Relaxed structures from a DFT study of the reaction Si-N + H2 → Si-H + H-N of one molecule with one Si-N bond in amorphous SiBCN with 8% H (modelled as Si28B24N54C8H10)

They can include metastable forms, forms that only their symmetry keeps from distorting, and reference structures, such as a clean host or a free molecule. Many lattices were held, and may come from another functional. Learned potentials proposed many of the starting structures, and made any amorphous part.

A cell of the film after the reaction (24 B, 8 C, 12 H, 54 N and 28 Si atoms), relaxed in r2SCAN+rVV10:
126
Lattice="10.8446 0.0363 -0.2325 0.0377 11.1321 0.0623 -0.2344 0.0622 10.9848" pbc="T T T"
N 6.232 0.448 0.078
N 4.516 4.118 0.127
B 2.127 7.265 0.196
H 8.733 0.951 0.307
N 7.994 6.813 0.254
N 4.062 1.322 0.357
Si 3.31 2.87 0.4
N 3.564 7.669 0.454
C 7.274 4.046 0.619
H 0.12 7.775 0.56
N 8.304 1.799 0.666
N 1.064 8.091 0.775
B 5.74 4.582 0.892
C 1.385 0.01 1.016
B 6.184 9.027 1.306
Si 5.182 0.371 1.421
Si 7.219 6.703 1.747
N 5.017 9.807 1.714
N 5.679 5.764 1.759
Si 1.125 9.49 1.828
N 2.558 2.682 1.997
Si 3.875 8.519 2.011
B 8 4.274 2.083
Si 7.675 1.652 2.273
N 6.941 8.315 2.313
Si 1.831 1.123 2.429
N 5.96 1.204 2.68
H 2.576 5.539 2.72
N 8.149 5.622 2.652
N 2.547 9.218 2.738
H 8.093 10.513 2.744
N 8.518 0.281 2.796
N 10.795 9.69 2.871
N 8.272 3.148 2.968
N 3.29 5.017 3.223
Si 4.787 5.831 3.233
Si 10.117 0.102 3.322
N 0.315 1.452 3.329
N 4.425 7.494 3.333
Si 3.014 3.382 3.514
B 6.682 8.402 3.75
C 3.073 0.373 3.9
Si 4.806 1.159 4.01
B 2.648 9.955 4.001
Si 7.557 5.809 4.239
B 0.486 2.374 4.424
N 4.43 2.824 4.357
N 5.919 5.175 4.439
N 5.684 9.212 4.498
H 7.322 11.11 4.514
N 7.367 7.465 4.593
B 4.658 8.209 4.588
N 1.846 2.828 4.719
Si 8.615 3.279 4.687
Si 0.145 9.196 4.834
H 10.396 6.938 4.871
N 8.723 4.971 5.123
C 10.2 10.81 5.141
N 10.278 2.725 5.237
C 1.928 9.121 5.243
H 5.319 0.646 5.272
N 7.111 2.737 5.304
Si 5.652 3.697 5.279
N 10.192 7.849 5.274
N 7.301 10.708 5.447
H 7.005 7.524 5.547
Si 2.661 1.506 5.658
H 2.603 4.098 5.71
B 6.309 9.753 5.689
N 4.06 7.867 5.839
B 2.612 7.881 5.983
H 7.064 2.078 6.082
N 2.911 4.913 6.24
Si 8.817 10.617 6.162
B 2.186 10.206 6.327
N 1.513 0.398 6.353
Si 10.683 0.993 6.402
B 9.306 7.851 6.405
B 8.877 5.255 6.51
B 1.856 5.632 6.926
Si 10.682 3.6 6.957
N 5.092 3.81 6.953
N 8.877 9.114 6.978
N 8.832 6.594 7.05
N 6.111 9.226 7.059
N 9.05 0.825 7.165
B 3.896 4.636 7.249
N 2.173 7.051 7.16
N 3.328 10.041 7.191
N 9.08 4.036 7.312
Si 4.487 8.752 7.268
H 5.79 0.608 7.528
C 3.459 1.839 7.472
B 4.969 2.441 7.476
N 6.142 1.559 7.647
N 0.865 4.868 7.727
N 0.422 2.159 7.835
Si 7.581 9.217 8.043
B 3.214 6.803 8.193
Si 3.331 0.146 8.267
Si 7.786 1.251 8.296
B 8.26 6.576 8.373
B 8.382 3.975 8.576
Si 1.892 2.087 8.67
C 3.481 5.293 8.684
N 4.082 7.866 8.668
N 8.017 5.298 9.039
N 7.766 7.809 8.989
N 7.536 10.695 8.982
N 8.027 2.74 9.299
Si 1.821 4.86 9.296
N 4.66 11.014 9.347
N 1.972 0.461 9.355
N 1.975 3.232 9.983
B 4.39 5.073 9.95
Si 6.166 10.431 9.971
N 5.478 6.031 10.075
Si 4.695 7.609 10.26
B 7.318 7.891 10.34
B 4.728 0.796 10.385
Si 7.103 5.516 10.432
N 1.392 6.126 10.44
H 0.377 6.11 10.564
B 1.623 0.24 10.669
C 6.112 8.776 10.746
B 7.672 2.864 10.763

A cell of the film with the gas or its products, at a minimum along the reaction's path (24 B, 8 C, 12 H, 54 N and 28 Si atoms), relaxed in r2SCAN+rVV10:
126
Lattice="10.8446 0.0363 -0.2325 0.0377 11.1321 0.0623 -0.2344 0.0622 10.9848" pbc="T T T"
N 6.309 0.488 0.038
N 4.624 4.116 0.073
N 8.081 6.87 0.134
H 8.82 0.992 0.159
B 2.245 7.262 0.24
Si 3.434 2.864 0.338
N 4.132 1.307 0.355
N 8.44 1.857 0.534
C 7.393 4.088 0.52
N 3.667 7.705 0.47
H 0.25 7.748 0.716
B 5.857 4.599 0.826
N 1.204 8.071 0.874
C 1.343 11.114 0.985
B 6.285 9.05 1.266
Si 5.302 0.405 1.423
N 5.806 5.765 1.71
Si 7.334 6.723 1.652
N 5.143 9.833 1.722
Si 1.26 9.486 1.904
N 2.659 2.646 1.955
B 8.141 4.299 1.976
Si 3.987 8.547 2.047
Si 1.595 1.313 2.052
Si 7.825 1.678 2.147
N 7.031 8.309 2.256
N 8.293 5.645 2.533
N 8.645 0.272 2.567
N 6.16 1.226 2.624
H 2.822 5.154 2.666
N 2.716 9.369 2.791
N 8.431 3.176 2.869
H 8.083 10.65 2.954
N 0.034 9.666 3.082
Si 10.179 0.111 3.219
N 3.583 4.75 3.212
Si 4.941 5.766 3.2
N 0.402 1.479 3.262
N 4.445 7.407 3.321
H 0.302 5.584 3.505
Si 3.332 3.101 3.552
H 1.007 5.705 3.731
B 6.779 8.357 3.69
Si 7.718 5.789 4.133
Si 5.409 0.921 4.2
B 2.873 9.991 4.152
C 3.69 0.137 4.436
B 0.701 2.334 4.426
N 6.095 5.134 4.394
N 4.76 2.591 4.454
N 7.47 7.422 4.503
N 5.768 9.066 4.485
Si 8.818 3.338 4.585
B 4.694 8.12 4.586
N 2.094 2.643 4.7
Si 0.13 9.258 4.809
N 8.953 5.033 4.998
H 10.504 7.013 4.958
C 10.067 10.881 5.037
N 10.46 2.748 5.188
N 10.16 7.934 5.209
N 7.352 2.836 5.315
Si 5.834 3.681 5.295
C 1.884 9.128 5.26
N 6.786 11.139 5.261
H 7.052 7.449 5.433
B 6.146 9.876 5.605
Si 2.84 1.323 5.705
H 2.693 4.074 5.656
N 4.021 7.909 5.822
Si 8.463 10.86 5.833
B 2.572 7.89 5.978
H 7.407 2.179 6.081
N 2.957 4.902 6.196
B 9.154 7.981 6.208
N 1.456 0.394 6.278
Si 10.621 0.991 6.318
B 8.987 5.346 6.398
B 2.088 10.185 6.37
N 8.534 9.256 6.591
N 5.153 3.833 6.935
B 1.909 5.6 6.91
N 8.803 6.692 6.913
N 8.904 0.934 6.957
N 5.955 9.418 7.025
Si -0.101 3.551 7.179
N 9.165 4.139 7.222
B 3.955 4.652 7.205
N 2.187 7.023 7.155
Si 4.404 8.798 7.267
N 3.163 9.993 7.309
H 5.763 0.634 7.518
C 3.46 1.828 7.491
B 4.963 2.468 7.457
N 6.108 1.589 7.624
N 0.955 4.815 7.738
N 0.355 2.11 7.868
Si 7.48 9.321 7.892
Si 7.756 1.315 8.212
B 8.244 6.665 8.233
B 3.247 6.795 8.18
Si 3.35 0.14 8.3
B 8.418 4.058 8.451
Si 1.884 2.09 8.627
C 3.543 5.288 8.653
N 4.107 7.86 8.659
N 7.768 7.911 8.847
N 8.028 5.378 8.904
N 7.563 10.755 8.902
N 8.065 2.811 9.174
N 1.968 0.464 9.328
Si 1.9 4.857 9.3
N 4.69 10.999 9.354
B 4.47 5.09 9.903
Si 6.234 10.467 9.938
N 2.035 3.218 9.975
N 5.536 6.065 10.044
Si 4.758 7.645 10.24
B 7.378 7.955 10.231
Si 7.175 5.567 10.335
B 4.786 0.792 10.375
N 1.501 6.125 10.468
B 1.576 0.208 10.588
B 7.768 2.922 10.646
H 0.487 6.111 10.613
C 6.181 8.816 10.699

A cell of the film with the gas or its products, at a minimum along the reaction's path (24 B, 8 C, 12 H, 54 N and 28 Si atoms), relaxed in r2SCAN+rVV10:
126
Lattice="10.8446 0.0363 -0.2325 0.0377 11.1321 0.0623 -0.2344 0.0622 10.9848" pbc="T T T"
N 6.309 0.615 -0.07
H 8.827 1.04 0.15
N 4.524 4.177 0.111
N 8.013 6.894 0.132
B 2.109 7.318 0.151
N 4.124 1.385 0.282
Si 3.356 2.892 0.339
N 3.474 7.891 0.276
N 8.453 1.903 0.535
C 7.322 4.104 0.529
B 5.779 4.686 0.83
H 0.111 7.67 0.776
N 1.06 8.028 0.879
C 1.292 11.028 1.009
Si 5.329 0.575 1.335
B 6.225 9.113 1.306
Si 7.31 6.781 1.677
N 5.119 10.037 1.653
N 5.776 5.835 1.772
Si 3.922 8.792 1.781
N 2.592 2.552 1.944
Si 1.172 9.407 1.931
B 8.127 4.322 1.953
Si 1.527 1.241 2.051
Si 7.833 1.72 2.146
H 4.791 7.783 2.271
N 7.018 8.381 2.289
H 3.003 4.93 2.505
N 8.296 5.67 2.503
N 8.606 0.283 2.556
N 6.149 1.314 2.6
N 2.664 9.274 2.801
N 8.457 3.205 2.854
N 10.801 9.653 2.869
H 8.018 10.675 2.928
N 3.723 4.484 3.074
Si 10.122 0.073 3.232
N 0.367 1.419 3.284
Si 5.024 5.536 3.281
Si 3.334 2.925 3.545
B 6.695 8.304 3.705
N 4.201 6.804 4.028
Si 7.75 5.711 4.111
Si 5.378 0.831 4.164
B 2.823 9.92 4.157
C 3.636 0.073 4.434
B 0.685 2.275 4.441
N 6.225 4.886 4.354
N 7.345 7.311 4.489
N 5.612 8.906 4.485
N 4.733 2.454 4.551
Si 8.831 3.316 4.569
H 3.562 6.265 4.627
N 2.071 2.607 4.702
B 4.604 7.922 4.796
Si 0.05 9.224 4.827
H 10.412 6.975 4.945
N 8.998 5.007 5
C 9.995 10.843 5.045
N 6.722 11.019 5.147
N 10.435 2.692 5.205
N 10.066 7.896 5.196
N 7.407 2.728 5.319
Si 5.873 3.527 5.335
C 1.8 9.121 5.29
H 6.903 7.294 5.408
B 6.017 9.798 5.549
H 2.67 4.089 5.63
Si 2.812 1.295 5.713
Si 8.382 10.802 5.807
H 7.586 2.052 6.046
N 3.893 8.005 5.999
B 2.46 7.924 6.085
N 2.925 4.926 6.168
B 9.06 7.942 6.197
N 1.378 0.409 6.256
Si 10.539 0.974 6.311
B 8.949 5.324 6.405
B 1.995 10.203 6.39
N 8.433 9.209 6.57
N 8.808 0.891 6.94
N 5.116 3.809 6.937
B 1.853 5.584 6.91
N 8.71 6.664 6.908
Si 10.678 3.551 6.958
N 5.86 9.469 7.012
N 9.108 4.129 7.241
B 3.924 4.649 7.193
N 2.082 7.002 7.209
Si 4.31 8.894 7.349
N 3.026 10.028 7.383
H 5.682 0.595 7.466
C 3.377 1.835 7.518
B 4.889 2.449 7.462
N 6.026 1.55 7.585
N 0.918 4.762 7.713
N 0.252 2.075 7.906
Si 7.379 9.31 7.869
Si 7.665 1.29 8.203
B 8.127 6.649 8.221
B 3.203 6.791 8.182
Si 3.262 0.17 8.35
B 8.324 4.044 8.45
Si 1.788 2.101 8.649
C 3.501 5.282 8.643
N 4.07 7.851 8.654
N 7.64 7.897 8.831
N 7.913 5.367 8.895
N 7.5 10.729 8.889
N 7.96 2.798 9.162
Si 1.841 4.864 9.283
N 1.89 0.491 9.374
N 4.627 10.987 9.354
B 4.388 5.108 9.924
Si 6.182 10.485 9.942
N 1.955 3.243 9.982
N 5.449 6.087 10.12
Si 4.671 7.687 10.238
B 7.29 7.968 10.229
B 4.764 0.864 10.296
Si 7.104 5.581 10.35
N 1.416 6.129 10.431
B 1.492 0.171 10.612
B 7.697 2.93 10.645
H 0.426 6.023 10.669
C 6.11 8.844 10.731

A cell of the film after the reaction (24 B, 8 C, 12 H, 54 N and 28 Si atoms), relaxed in r2SCAN+rVV10:
126
Lattice="10.8446 0.0363 -0.2325 0.0377 11.1321 0.0623 -0.2344 0.0622 10.9848" pbc="T T T"
N 6.286 0.522 0.005
N 4.555 4.15 0.116
N 8.026 6.893 0.145
H 8.802 1.027 0.154
B 2.09 7.265 0.166
N 4.112 1.339 0.318
Si 3.385 2.87 0.355
N 3.49 7.734 0.352
N 8.408 1.884 0.531
C 7.346 4.103 0.536
H 0.097 7.694 0.745
B 5.814 4.64 0.837
N 1.053 8.03 0.855
C 1.428 11.053 1.056
B 6.033 8.884 1.323
Si 5.293 0.465 1.393
H 5.294 7.845 1.461
Si 7.354 6.778 1.696
N 5.026 9.95 1.741
N 5.8 5.793 1.756
Si 3.96 8.617 1.88
Si 1.19 9.417 1.903
N 2.676 2.61 1.995
B 8.119 4.307 1.982
Si 7.811 1.691 2.145
Si 1.749 1.173 2.215
N 7.092 8.363 2.322
N 8.636 0.283 2.541
H 2.9 5.057 2.53
N 8.284 5.65 2.549
N 6.138 1.274 2.61
H 8.121 10.565 2.693
N 2.642 9.203 2.802
N 8.422 3.181 2.875
N -0.023 9.644 3.088
Si 10.153 0.105 3.217
N 3.579 4.723 3.215
Si 4.98 5.667 3.234
N 0.422 1.431 3.297
N 4.252 7.312 3.42
Si 3.316 3.076 3.574
H 3.271 7.069 3.606
B 6.81 8.35 3.718
B 2.794 9.924 4.109
Si 5.375 0.9 4.164
Si 7.725 5.767 4.155
C 3.577 0.135 4.335
B 0.679 2.306 4.437
N 6.103 5.077 4.426
N 4.729 2.552 4.499
N 5.727 9.005 4.485
Si 8.806 3.326 4.59
N 7.426 7.378 4.562
B 4.645 8.111 4.638
N 2.065 2.654 4.721
Si 0.057 9.246 4.812
N 8.961 5.016 5.017
H 10.45 6.996 4.973
C 10.005 10.868 5.036
N 10.425 2.712 5.204
N 10.101 7.918 5.214
N 6.706 11.116 5.234
N 7.347 2.812 5.33
Si 5.822 3.629 5.34
C 1.814 9.119 5.264
H 6.957 7.381 5.466
B 6.091 9.846 5.597
Si 2.783 1.319 5.711
H 2.676 4.064 5.67
N 3.944 7.935 5.842
Si 8.398 10.846 5.82
B 2.492 7.896 6.006
H 7.445 2.137 6.075
N 2.938 4.905 6.193
B 9.085 7.965 6.205
N 1.394 0.393 6.266
Si 10.554 0.981 6.315
B 8.961 5.337 6.422
B 2.026 10.189 6.367
N 8.464 9.243 6.582
N 8.829 0.925 6.946
B 1.867 5.578 6.901
N 8.756 6.682 6.929
Si 10.693 3.557 6.959
N 5.115 3.82 6.961
N 5.898 9.417 7.018
N 9.125 4.135 7.247
B 3.92 4.647 7.223
N 2.12 7.005 7.155
Si 4.347 8.818 7.276
N 3.109 10.01 7.3
H 5.702 0.615 7.527
C 3.399 1.817 7.498
B 4.906 2.451 7.471
N 6.046 1.57 7.619
N 0.92 4.777 7.714
N 0.288 2.08 7.895
Si 7.422 9.317 7.896
Si 7.692 1.304 8.217
B 8.182 6.663 8.245
B 3.191 6.779 8.171
Si 3.298 0.138 8.32
B 8.356 4.056 8.464
N 4.056 7.84 8.624
Si 1.816 2.069 8.657
C 3.488 5.28 8.665
N 7.963 5.378 8.917
N 7.696 7.908 8.852
N 7.513 10.747 8.901
N 7.991 2.81 9.173
Si 1.836 4.84 9.29
N 4.652 10.989 9.347
N 1.928 0.452 9.363
B 4.403 5.097 9.931
N 1.983 3.215 9.987
Si 6.195 10.455 9.957
N 5.471 6.069 10.084
Si 4.679 7.656 10.212
B 7.291 7.968 10.239
B 4.76 0.811 10.342
Si 7.121 5.583 10.356
N 1.373 6.106 10.42
B 1.605 0.186 10.648
B 7.709 2.935 10.648
H 0.362 6.052 10.574
C 6.085 8.816 10.691

A cell of the film with the gas or its products, at a minimum along the reaction's path (24 B, 8 C, 12 H, 54 N and 28 Si atoms), relaxed in r2SCAN+rVV10:
126
Lattice="11.104 -0.0794 -0.009 -0.0814 11.1302 0.3757 -0.0096 0.3697 10.8631" pbc="T T T"
Si 5.912 3.78 0.341
N 5.571 5.435 0.34
N 10.864 7.133 0.27
C 2.448 7.487 0.488
N 3.814 10.096 0.522
N 9.05 8.892 0.564
B 8.087 7.771 0.734
N 10.756 3.263 0.764
N 2.242 4.729 0.802
N 10.909 10.265 1.162
H 5.474 5.771 1.306
B 2.171 6.094 1.276
Si 5.7 8.289 1.277
B 9.435 10.094 1.3
C 2.11 1.671 1.396
Si 3.888 2.204 1.405
Si 1.289 3.357 1.447
B 4.787 10.757 1.435
Si 2.894 8.957 1.606
Si 10.659 6.406 1.825
N 7.122 7.452 1.818
N 4.591 0.748 1.878
N 6.095 3.307 1.947
B 9.932 3.575 1.94
C 5.974 9.954 1.936
N 9.537 4.953 2.188
N 8.835 11.104 2.161
N 1.233 6.303 2.402
B 0.437 9.902 2.371
C 4.269 8.149 2.498
N 1.882 9.971 2.623
B 5.034 4.153 2.744
N 3.866 3.32 2.773
N 9.884 7.443 2.849
Si 2.049 0.489 2.851
Si 7.329 10.681 2.894
B 6.944 2.756 2.984
N 9.883 2.568 3.116
B 4.994 9.375 3.118
B 8.44 5.014 3.226
N 5.22 5.411 3.213
Si 9.999 0.068 3.275
B 0.156 2.269 3.348
N 1.124 3.345 3.266
B 9.549 8.729 3.388
N 0.444 0.915 3.49
N 10.617 9.635 3.494
Si 4.878 0.633 3.609
C 6.731 1.181 3.6
N 7.793 3.766 3.614
Si 7.289 7.418 3.604
Si 4.419 6.768 3.729
B 1.466 6.51 3.81
C 8.111 9.024 3.915
Si 2.735 2.9 3.967
B 9.805 6.553 3.995
N 3.162 1.165 4.085
N 8.394 6.13 4.179
N 4.824 10.052 4.404
N 2.809 6.506 4.53
Si 9.095 3.072 4.59
N 5.823 7.53 4.554
C 0.127 6.322 4.654
B 7.797 1.08 4.752
H 5.969 4.056 5.015
N 8.82 11.209 4.998
B 8.065 9.943 5.133
Si 0.619 4.527 5.171
N 2.309 3.841 5.343
Si 5.591 8.925 5.537
N 8.121 2.139 5.675
N 10.234 3.759 5.686
N 5.948 3.551 5.909
Si 2.859 5.382 5.87
N 7.006 9.791 6.09
H 0.776 9.133 6.151
B 7.318 3.157 6.326
H 7.527 7.025 6.274
Si 0.145 6.871 6.468
N 4.326 5.328 6.696
N 1.218 5.479 6.779
H 7.572 7.568 6.783
B 5.066 4.032 6.898
N 4.791 8.239 6.887
N 0.712 8.473 6.927
H 8.956 6.66 6.977
H 6.979 10.319 6.957
Si 9.657 4.439 7.242
N 9.818 6.17 7.203
N 7.983 3.969 7.384
H 4.133 8.834 7.398
Si 4.865 6.677 7.655
H 4.556 0.968 7.864
B 1.046 4.777 8.108
N 5.341 3.463 8.229
N 10.888 4.044 8.464
N 6.273 6.128 8.527
Si 6.772 4.425 8.571
Si 1.153 8.894 8.576
N 4.254 1.196 8.813
N 2.257 5.031 8.839
B 2.418 6.456 8.881
N 3.696 7.009 8.866
N 2.791 9.593 9.018
B 4.649 2.553 9.18
N 1.223 7.266 9.161
H 8.499 7.464 9.622
N 10.998 9.555 9.61
H 9.343 1.366 9.729
N 10.36 1.437 9.686
N 1.758 0.602 9.945
Si 10.996 3.048 9.926
Si 3.149 11.054 9.897
Si 3.693 8.316 9.982
N 1.587 3.001 10.104
N 7.255 3.91 10.135
Si 6.294 6.87 10.113
Si 2.787 4.231 10.227
N 7.935 7.274 10.449
N 5.378 8.346 10.434
Si 0.105 11.191 10.399
H 8.077 4.387 10.519
C 4.354 3.266 10.589
B 1.096 7.536 10.577
B 10.272 8.755 10.689
B 1.863 1.765 10.792

A cell of the film with the gas or its products, at a minimum along the reaction's path (24 B, 8 C, 12 H, 54 N and 28 Si atoms), relaxed in r2SCAN+rVV10:
126
Lattice="11.104 -0.0794 -0.009 -0.0814 11.1302 0.3757 -0.0096 0.3697 10.8631" pbc="T T T"
Si 5.955 3.83 0.289
N 5.573 5.481 0.269
N 10.869 7.184 0.27
C 2.457 7.543 0.492
N 3.816 10.151 0.525
N 9.066 8.945 0.578
B 8.098 7.825 0.748
N 10.769 3.326 0.769
N 2.272 4.781 0.813
H 5.368 5.807 1.223
N 10.934 10.313 1.167
B 2.185 6.146 1.274
Si 5.713 8.331 1.287
B 9.46 10.142 1.308
C 2.128 1.723 1.421
Si 3.909 2.25 1.423
Si 1.309 3.41 1.437
B 4.806 10.802 1.425
Si 2.915 9.008 1.613
N 8.944 0.019 1.795
Si 10.661 6.443 1.816
N 7.129 7.486 1.823
N 4.613 0.789 1.878
N 6.168 3.376 1.916
B 9.94 3.619 1.943
C 5.997 10.004 1.919
N 9.54 4.993 2.198
N 1.233 6.348 2.386
B 0.462 9.938 2.371
C 4.29 8.209 2.513
N 1.904 10.017 2.635
B 5.093 4.214 2.728
N 3.938 3.347 2.804
N 9.875 7.465 2.843
Si 2.075 0.529 2.866
Si 7.353 10.706 2.886
B 6.983 2.811 2.976
N 9.91 2.599 3.108
N 5.229 5.498 3.125
B 5.023 9.433 3.11
Si 10.031 0.081 3.277
B 0.179 2.301 3.345
N 1.143 3.395 3.285
B 8.459 5.049 3.251
B 9.556 8.756 3.368
N 0.467 0.948 3.504
N 10.639 9.649 3.486
Si 4.916 0.663 3.596
C 6.774 1.21 3.594
N 7.827 3.797 3.641
Si 7.29 7.436 3.614
Si 4.43 6.813 3.73
B 1.476 6.56 3.79
C 8.115 9.053 3.888
Si 2.777 2.945 3.973
B 9.817 6.586 3.996
N 3.196 1.203 4.096
N 8.412 6.161 4.216
N 4.889 10.097 4.405
N 2.806 6.552 4.508
Si 9.122 3.08 4.584
C 0.146 6.36 4.638
N 5.838 7.541 4.591
B 7.851 1.062 4.742
N 8.862 11.194 5.003
Si 0.66 4.542 5.085
B 8.108 9.926 5.135
H 5.447 2.565 5.337
N 2.337 3.888 5.342
Si 5.623 8.957 5.546
N 8.174 2.107 5.676
N 10.282 3.783 5.654
Si 2.856 5.442 5.866
N 5.89 3.234 5.953
N 7.086 9.719 6.123
B 7.258 3.068 6.212
H 0.794 9.192 6.152
Si 0.174 6.926 6.44
H 7.794 4.999 6.553
N 4.314 5.453 6.658
N 1.22 5.531 6.778
B 5.21 4.197 6.913
H 6.17 4.951 6.949
N 4.738 8.37 6.872
N 0.722 8.527 6.923
H 8.961 6.749 7.003
H 7.071 10.229 7.003
N 7.981 4.172 7.161
Si 9.767 4.494 7.19
N 9.824 6.232 7.157
H 4.079 8.979 7.36
Si 4.837 6.808 7.619
H 4.517 1.039 7.85
B 1.074 4.832 8.105
N 5.221 3.597 8.323
N 10.906 4.086 8.46
Si 6.61 4.594 8.477
N 6.296 6.345 8.481
Si 1.156 8.947 8.579
N 4.247 1.241 8.813
N 2.269 5.087 8.852
B 2.423 6.517 8.883
N 3.692 7.085 8.862
N 2.783 9.655 9.024
B 4.619 2.605 9.194
N 1.222 7.32 9.165
H 8.494 7.572 9.624
N 11.003 9.611 9.614
N 10.365 1.494 9.708
H 9.351 1.422 9.81
Si 11.007 3.103 9.943
Si 3.154 11.111 9.9
N 1.766 0.668 9.955
N 7.272 4.052 10
Si 3.696 8.383 9.985
N 1.596 3.068 10.141
Si 6.3 6.971 10.098
Si 2.823 4.286 10.235
H 8.058 4.601 10.367
N 5.376 8.423 10.448
Si 0.118 11.247 10.407
N 7.945 7.349 10.453
C 4.364 3.294 10.628
B 1.103 7.592 10.581
B 10.279 8.807 10.694
B 1.877 1.822 10.813

A cell of the film after the reaction (24 B, 8 C, 12 H, 54 N and 28 Si atoms), relaxed in r2SCAN+rVV10:
126
Lattice="11.104 -0.0794 -0.009 -0.0814 11.1302 0.3757 -0.0096 0.3697 10.8631" pbc="T T T"
Si 5.927 3.857 0.308
N 5.527 5.505 0.287
N 10.877 7.181 0.26
C 2.462 7.543 0.483
N 3.811 10.164 0.513
N 9.067 8.936 0.57
N 10.782 3.336 0.765
N 2.273 4.784 0.807
B 8.1 7.817 0.75
H 5.314 5.833 1.238
N 10.934 10.31 1.155
B 2.19 6.148 1.273
Si 5.709 8.341 1.284
B 9.461 10.131 1.297
C 2.13 1.724 1.397
Si 3.911 2.257 1.416
Si 1.318 3.413 1.444
B 4.8 10.811 1.418
Si 2.915 9.012 1.599
N 8.944 0.018 1.772
Si 10.67 6.441 1.808
N 7.121 7.49 1.818
N 4.607 0.793 1.877
N 6.136 3.379 1.923
B 9.948 3.626 1.935
C 5.99 10.011 1.911
N 9.543 4.996 2.184
N 1.242 6.351 2.392
B 0.465 9.935 2.357
C 4.286 8.215 2.508
N 1.904 10.019 2.62
B 5.074 4.217 2.736
Si 2.075 0.533 2.846
N 3.921 3.349 2.809
N 9.881 7.464 2.829
Si 7.352 10.707 2.87
B 6.98 2.81 2.955
N 9.914 2.607 3.095
N 5.218 5.497 3.142
B 5.019 9.439 3.108
B 8.454 5.052 3.232
Si 10.036 0.078 3.253
B 0.18 2.303 3.336
N 1.148 3.388 3.276
B 9.557 8.753 3.351
N 0.466 0.947 3.483
N 10.64 9.645 3.469
Si 4.911 0.669 3.596
C 6.777 1.21 3.571
N 7.823 3.796 3.614
Si 7.285 7.435 3.605
Si 4.426 6.822 3.732
B 1.475 6.558 3.8
C 8.116 9.049 3.868
Si 2.763 2.941 3.979
B 9.811 6.584 3.979
N 3.186 1.201 4.088
N 8.406 6.163 4.191
N 4.888 10.102 4.404
N 2.809 6.552 4.521
Si 9.12 3.091 4.563
C 0.132 6.36 4.64
N 5.836 7.551 4.58
B 7.863 1.054 4.702
N 8.867 11.183 4.972
H 5.617 2.886 5.076
Si 0.649 4.563 5.138
B 8.113 9.92 5.113
N 2.329 3.891 5.351
Si 5.63 8.962 5.539
N 8.209 2.085 5.638
N 10.257 3.788 5.663
Si 2.889 5.435 5.872
N 5.959 3.227 5.964
H 0.724 9.179 6.15
N 7.097 9.719 6.105
B 7.302 2.991 6.268
Si 0.128 6.912 6.449
N 4.379 5.444 6.638
N 1.206 5.531 6.777
B 5.301 4.216 6.906
H 8.882 6.663 6.854
N 4.762 8.367 6.873
N 0.679 8.515 6.925
H 6.339 4.948 6.957
H 7.087 10.228 6.985
N 9.747 6.202 7.141
Si 9.723 4.473 7.203
H 4.099 8.971 7.362
N 8.053 3.762 7.489
Si 4.872 6.805 7.619
H 4.518 1.058 7.832
H 8.293 2.967 8.108
B 1.068 4.836 8.105
N 5.273 3.6 8.312
N 10.903 4.095 8.458
Si 6.653 4.602 8.509
N 6.313 6.347 8.511
Si 1.149 8.947 8.57
N 4.253 1.255 8.798
N 2.275 5.092 8.836
N 3.703 7.086 8.844
B 2.433 6.52 8.867
N 2.782 9.655 9.011
B 4.639 2.619 9.179
N 1.229 7.32 9.154
H 8.497 7.524 9.634
N 11.001 9.613 9.607
N 10.34 1.51 9.754
N 1.761 0.676 9.922
Si 11.015 3.118 9.946
Si 3.156 11.12 9.881
Si 3.7 8.384 9.971
H 9.395 1.446 10.143
N 1.604 3.073 10.112
N 7.266 4.092 10.075
Si 6.294 6.976 10.121
Si 2.823 4.291 10.225
N 5.378 8.436 10.444
Si 0.117 11.252 10.399
H 8.033 4.658 10.457
N 7.948 7.325 10.47
C 4.366 3.306 10.615
B 1.111 7.59 10.571
B 10.281 8.803 10.684
B 1.877 1.828 10.787
